Relaxed point defects in NbSi2 (P6222)

Each is one defect in a periodic cell, named by the atoms that it adds and removes. Nearby atoms may have rearranged, and its site needn't be the most stable one. Unless it was free, the lattice is the bulk crystal's, which may come from another functional.

Zn in place of one Nb atom (Nb23Si48Zn), relaxed in r2SCAN:
72
Lattice="4.7955 8.3061 0 4.7955 -8.3061 0 0 0 -13.1587" pbc="T T T"
Si 2.401 -2.917 -13.157
Zn 2.401 -0.003 -13.157
Nb 4.799 4.155 -13.153
Si 4.772 -6.969 -13.136
Si 4.827 -1.333 -13.137
Si 3.539 -4.817 -10.965
Si 6.059 -3.485 -10.965
Nb 3.59 -2.07 -10.962
Si 5.949 -0.667 -10.951
Si 8.445 0.672 -10.951
Nb 1.213 2.075 -10.962
Nb 5.976 2.072 -10.968
Si 3.547 3.495 -10.953
Si 6.052 4.816 -10.953
Nb 3.622 6.239 -10.968
Si 1.205 -0.67 -10.926
Si 3.597 0.674 -10.927
Nb 3.599 -6.228 -8.769
Si 6.056 -4.815 -8.769
Si 3.541 -3.487 -8.769
Nb 1.202 -2.081 -8.752
Nb 5.999 -2.074 -8.769
Si 3.656 -0.664 -8.763
Si 8.461 -0.664 -8.764
Si 1.146 0.668 -8.763
Si 5.932 0.668 -8.765
Nb 3.6 2.085 -8.753
Si 6.053 3.484 -8.767
Si 3.544 4.826 -8.767
Si 4.799 -6.985 -6.583
Nb 4.799 -4.151 -6.583
Si 2.401 -2.845 -6.578
Si 7.196 -2.837 -6.578
Si 4.798 -1.317 -6.583
Nb 2.401 0.002 -6.578
Nb 7.196 0.002 -6.578
Si 4.798 1.322 -6.573
Si 2.401 2.849 -6.578
Si 7.196 2.841 -6.578
Nb 4.799 4.155 -6.573
Si 4.799 6.989 -6.573
Nb 5.997 -6.221 -4.404
Si 3.545 -4.822 -4.389
Si 6.053 -3.48 -4.389
Nb 3.6 -2.081 -4.403
Si 1.146 -0.664 -4.393
Si 5.932 -0.664 -4.392
Si 3.657 0.668 -4.393
Si 8.461 0.668 -4.392
Nb 5.999 2.078 -4.388
Si 3.541 3.491 -4.387
Si 6.056 4.819 -4.387
Nb 3.599 6.232 -4.388
Nb 3.622 -6.235 -2.188
Si 6.052 -4.812 -2.203
Si 3.547 -3.491 -2.203
Nb 1.213 -2.071 -2.194
Nb 5.976 -2.068 -2.188
Si 3.598 -0.67 -2.23
Si 8.445 -0.667 -2.205
Si 1.205 0.674 -2.229
Si 5.949 0.671 -2.205
Nb 3.59 2.074 -2.194
Si 6.059 3.489 -2.191
Si 3.539 4.821 -2.191
Nb 4.799 -4.151 -0.003
Si 7.197 -2.817 0.001
Nb 7.197 0.002 0.001
Si 4.827 1.337 -0.02
Si 7.197 2.82 0.001
Si 2.401 2.92 0.001
Si 4.771 6.973 -0.02

Zn in place of one Si atom (Nb24Si47Zn), relaxed in r2SCAN:
72
Lattice="4.7955 8.3061 0 4.7955 -8.3061 0 0 0 -13.1587" pbc="T T T"
Nb 7.161 -0.019 -13.155
Si 2.345 2.799 -13.155
Si 3.564 -4.836 -10.978
Si 6.055 -3.494 -10.957
Nb 3.596 -2.079 -10.967
Si 5.943 -0.657 -10.957
Si 1.134 -0.644 -10.986
Si 3.657 0.659 -10.963
Si 8.459 0.663 -10.981
Nb 5.994 2.078 -10.965
Si 3.535 3.495 -10.968
Si 6.057 4.808 -10.967
Nb 3.602 6.224 -10.961
Nb 1.229 2.082 -10.901
Nb 3.6 -6.23 -8.767
Si 6.052 -4.804 -8.758
Si 3.54 -3.498 -8.778
Nb 5.998 -2.074 -8.769
Si 3.653 -0.663 -8.772
Si 8.447 -0.653 -8.781
Si 1.141 0.648 -8.761
Si 5.937 0.66 -8.773
Nb 3.591 2.077 -8.77
Si 6.053 3.496 -8.774
Si 3.544 4.812 -8.769
Nb 5.993 6.227 -8.775
Si 4.796 -6.99 -6.579
Nb 4.796 -4.152 -6.579
Si 2.397 -2.834 -6.584
Si 7.194 -2.834 -6.575
Si 4.796 -1.32 -6.579
Nb 2.4 -0.002 -6.576
Nb 7.191 -0.002 -6.583
Si 4.796 1.318 -6.579
Si 2.4 2.835 -6.578
Si 7.192 2.835 -6.581
Nb 4.796 4.153 -6.579
Si 4.796 6.985 -6.579
Nb 5.991 -6.23 -4.391
Si 3.539 -4.804 -4.401
Si 6.051 -3.498 -4.381
Nb 3.593 -2.074 -4.39
Si 1.144 -0.653 -4.377
Si 5.938 -0.663 -4.387
Si 8.45 0.648 -4.398
Si 3.654 0.66 -4.385
Nb 6 2.077 -4.388
Si 3.538 3.496 -4.385
Si 6.047 4.812 -4.39
Nb 3.598 6.227 -4.384
Nb 8.362 2.082 -2.257
Si 6.027 -4.836 -2.181
Si 3.536 -3.494 -2.201
Nb 5.995 -2.079 -2.192
Si 3.648 -0.657 -2.202
Si 8.457 -0.644 -2.173
Si 1.132 0.663 -2.178
Si 5.934 0.659 -2.196
Nb 3.597 2.078 -2.194
Si 6.056 3.495 -2.19
Si 3.534 4.808 -2.191
Nb 5.989 6.224 -2.198
Zn 4.796 -6.929 0
Nb 4.796 -4.094 0
Si 2.391 -2.836 0
Si 7.2 -2.836 0
Si 4.796 -1.309 0
Nb 2.43 -0.019 -0.004
Si 4.796 1.328 0
Si 7.246 2.799 -0.004
Nb 4.796 4.149 0
Si 4.796 6.998 0
